Relaxed structures from a DFT study of these cases:
- the reaction OH* + EtSH → SEt* + H2O (EtSH = ethanethiol) on amorphous Al2O3 with 7.2 OH per nm²
- the reaction EtSH → SEt* + H* (by S-H scission; EtSH = ethanethiol) on amorphous Al2O3 with 7.2 OH per nm²
- ethanethiol adsorbed on amorphous Al2O3 with 7.2 OH per nm²

They can include metastable forms and reference structures, such as a clean host or a free molecule. Learned potentials proposed many of the starting structures, and made any amorphous part.

A slab (Al36C2H18O60S), relaxed in r2SCAN+rVV10 with the first 52 atoms held:
117
Lattice="10.3634 0 0 -0.0736 10.699 0 0 0 30" pbc="T T F"
H 0.559 4.656 6
H 9.607 0.713 6.198
H 5.632 10.403 6.731
O 0.467 5.129 6.828
O 9.748 10.666 6.761
H 9.216 6.821 7.071
O 5.081 10.394 7.52
H 5.85 3.325 7.611
H 1.074 0.032 7.696
O 8.667 6.339 7.703
O 9.895 2.857 7.856
O 7.309 9.059 7.923
O 7.394 1.112 8.008
O 5.21 2.731 8.013
O 2.407 3.369 8.13
Al 9.449 4.684 8.081
Al 1.776 5.05 8.104
O 2.843 6.349 8.106
Al 8.641 10.293 8.097
O 1.708 0.529 8.281
Al 1.059 2.227 8.485
Al 5.694 1.061 8.626
O 7.882 4.029 8.639
O 9.609 8.793 8.656
Al 8.473 2.212 8.85
Al 5.698 9.097 8.78
Al 8.071 7.672 8.858
O 3.776 9.044 9.201
Al 3.864 3.176 9.336
O 0.419 4.942 9.326
O 9.387 0.712 9.424
Al 3.141 7.388 9.432
O 4.031 1.361 9.509
O 6.329 7.542 9.528
Al 2.936 10.63 9.5
O 5.972 10.427 9.972
Al 6.879 4.149 10.114
O 0.801 2.328 10.245
O 5.134 4.168 10.174
Al 10.305 8.272 10.16
O 1.593 7.613 10.329
O 9.011 7.104 10.36
O 7.605 2.534 10.503
O 2.728 4.054 10.619
Al 0.226 0.58 10.739
O 4.096 6.629 10.674
Al 0.954 4.024 10.781
O 1.936 10.629 10.955
O 7.274 5.504 11.122
Al 5.875 6.843 11.183
O 9.971 9.604 11.252
Al 4.009 4.947 11.604
Al 5.879 10.121 11.641
Al 8.892 5.93 11.704
O 10.069 4.561 11.953
Al 8.005 1.817 12.093
Al 1.994 7.279 12.08
O 9.724 1.307 12.201
O 6.368 8.453 12.194
O 4.381 10.547 12.499
O 6.871 0.554 12.585
O 2.477 5.651 12.567
O 5.236 5.974 12.619
O 0.286 7.438 12.675
Al 2.549 10.4 12.687
O 4.486 3.608 12.818
Al 10.101 9.142 12.902
O 2.753 8.531 13.066
O 7.602 3.118 13.179
O 2.298 1.447 13.299
O 8.63 5.933 13.514
O 0.894 10.241 13.522
Al 0.378 1.228 13.712
Al 3.505 2.548 13.804
Al 6.011 3.343 13.814
Al 9.707 4.355 13.826
Al 7.074 8.516 13.871
Al 5.36 0.234 14.039
O 8.823 8.616 13.957
O 0.193 2.888 14.335
Al 2.262 5.399 14.298
Al 5.147 6.154 14.322
O 5.058 1.912 14.498
Al 9.96 7.056 14.459
O 0.563 5.527 14.556
O 2.604 3.724 14.827
O 6.503 7.153 14.802
O 6.62 9.988 14.792
O 9.431 0.826 14.948
H 1.675 3.346 14.947
O 6.042 4.728 14.934
O 3.503 6.554 14.88
Al 2.859 8.348 14.935
O 3.88 10.008 14.904
Al 7.657 5.637 15.102
O 0.998 8.053 15.181
O 8.655 4.164 15.359
Al 9.248 2.511 15.746
Al 8.029 10.658 15.689
O 8.865 6.764 15.945
H 3.89 10.085 15.875
H 0.865 8.341 16.093
O 7.607 1.611 16.273
H 8.571 7.605 16.355
O 3.046 8.599 16.688
O 8.409 9.419 16.844
H 7.064 1.868 17.019
H 0.217 4.87 17.141
H 3.091 7.857 17.288
S 0.148 2.489 17.593
H 8.916 9.652 17.625
C 0.109 4.272 18.047
H 8.331 4.507 18.163
H 0.99 4.436 18.671
C 9.211 4.669 18.79
H 9.24 5.729 19.059
H 9.09 4.081 19.701
